Relaxed crystal structures

Ba3ZnTa2O9 (P-3m1), relaxed in r2SCAN:
{"group": "P-3m1", "cell": {"a": 5.785, "c": 7.114}, "sites": [["Ba", "1a", 0, 0, 0], ["Ba", "2d", "1/3", "2/3", 0.6616], ["Zn", "1b", 0, 0, 0.5], ["Ta", "2d", "1/3", "2/3", 0.1755], ["O", "3e", 0.5, 0, 0], ["O", "6i", 0.1724, 0.8276, 0.3235]]}

Ba3ZnSb2O9 (P-3m1), relaxed in r2SCAN:
{"group": "P-3m1", "cell": {"a": 5.778, "c": 7.108}, "sites": [["Ba", "1a", 0, 0, 0], ["Ba", "2d", "1/3", "2/3", 0.6556], ["Zn", "1b", 0, 0, 0.5], ["Sb", "2d", "1/3", "2/3", 0.1719], ["O", "3e", 0.5, 0, 0], ["O", "6i", 0.1707, 0.8293, 0.3228]]}

BaSrHf2O6 (Pmn21), relaxed in r2SCAN:
{"group": "Pmn2_1", "cell": {"a": 8.246, "b": 5.855, "c": 5.862}, "sites": [["Ba", "2a", 0, 0.2484, 0.01], ["Sr", "2a", 0, 0.7417, 0.5021], ["Hf", "4b", 0.2497, 0.7509, 0.0091], ["O", "2a", 0, 0.7514, 0.9468], ["O", "2a", 0, 0.2543, 0.5506], ["O", "4b", 0.2211, 0.9868, 0.2734], ["O", "4b", 0.276, 0.4992, 0.7611]]}

BaAgTiSbO6 (F-43m), relaxed in r2SCAN:
{"group": "F-43m", "cell": {"a": 7.931}, "sites": [["Ba", "4c", 0.25, 0.25, 0.25], ["Ag", "4d", 0.75, 0.75, 0.75], ["Ti", "4a", 0, 0, 0], ["Sb", "4b", 0.5, 0.5, 0.5], ["O", "24f", 0.249, 0, 0]]}

KBaHfTaO6 (F-43m), relaxed in r2SCAN:
{"group": "F-43m", "cell": {"a": 8.181}, "sites": [["Ba", "4c", 0.25, 0.25, 0.25], ["K", "4d", 0.75, 0.75, 0.75], ["Hf", "4a", 0, 0, 0], ["Ta", "4b", 0.5, 0.5, 0.5], ["O", "24f", 0.2557, 0, 0]]}

K3Ba4AgHf4Ta4O24 (P-43m), relaxed in r2SCAN:
{"group": "P-43m", "cell": {"a": 8.172}, "sites": [["Ag", "1a", 0, 0, 0], ["K", "3c", 0, 0.5, 0.5], ["Ba", "1b", 0.5, 0.5, 0.5], ["Ba", "3d", 0.5, 0, 0], ["Hf", "4e", 0.2491, 0.2491, 0.2491], ["Ta", "4e", 0.7501, 0.7501, 0.7501], ["O", "12i", 0.2497, 0.2497, 0.5057], ["O", "12i", 0.2498, 0.2498, 0.9944]]}

K3Ba4AgZr4Nb4O24 (P-43m), relaxed in r2SCAN:
{"group": "P-43m", "cell": {"a": 8.206}, "sites": [["Ag", "1a", 0, 0, 0], ["K", "3c", 0, 0.5, 0.5], ["Ba", "1b", 0.5, 0.5, 0.5], ["Ba", "3d", 0.5, 0, 0], ["Zr", "4e", 0.2487, 0.2487, 0.2487], ["Nb", "4e", 0.7498, 0.7498, 0.7498], ["O", "12i", 0.2497, 0.2497, 0.5065], ["O", "12i", 0.2498, 0.2498, 0.9936]]}

Rb3Ba4AgHf4Nb4O24 (P-43m), relaxed in r2SCAN:
{"group": "P-43m", "cell": {"a": 8.205}, "sites": [["Ag", "1a", 0, 0, 0], ["Rb", "3c", 0, 0.5, 0.5], ["Ba", "1b", 0.5, 0.5, 0.5], ["Ba", "3d", 0.5, 0, 0], ["Hf", "4e", 0.2483, 0.2483, 0.2483], ["Nb", "4e", 0.7503, 0.7503, 0.7503], ["O", "12i", 0.2492, 0.2492, 0.506], ["O", "12i", 0.2484, 0.2484, 0.9947]]}

Rb3Ba4AgHf2Zr2Nb4O24 (Cmm2), relaxed in r2SCAN:
{"group": "Cmm2", "cell": {"a": 11.625, "b": 11.626, "c": 8.22}, "sites": [["Ag", "2a", 0, 0, 0.0014], ["Ba", "2a", 0, 0, 0.4996], ["Rb", "2b", 0, 0.5, 0.0003], ["Ba", "2b", 0, 0.5, 0.4996], ["Ba", "4c", 0.25, 0.25, 0.0006], ["Rb", "4c", 0.25, 0.25, 0.5], ["Hf", "4d", 0.2482, 0, 0.2482], ["Zr", "4e", 0, 0.2479, 0.752], ["Nb", "4d", 0.25, 0, 0.7502], ["Nb", "4e", 0, 0.2498, 0.25], ["O", "4d", 0.2492, 0, 0.506], ["O", "4d", 0.2484, 0, 0.995], ["O", "4e", 0, 0.2492, 0.493], ["O", "4e", 0, 0.2484, 0.0066], ["O", "8f", 0.3776, 0.1284, 0.2495], ["O", "8f", 0.1215, 0.1269, 0.2487], ["O", "8f", 0.1289, 0.3781, 0.7511], ["O", "8f", 0.1273, 0.1211, 0.7518]]}
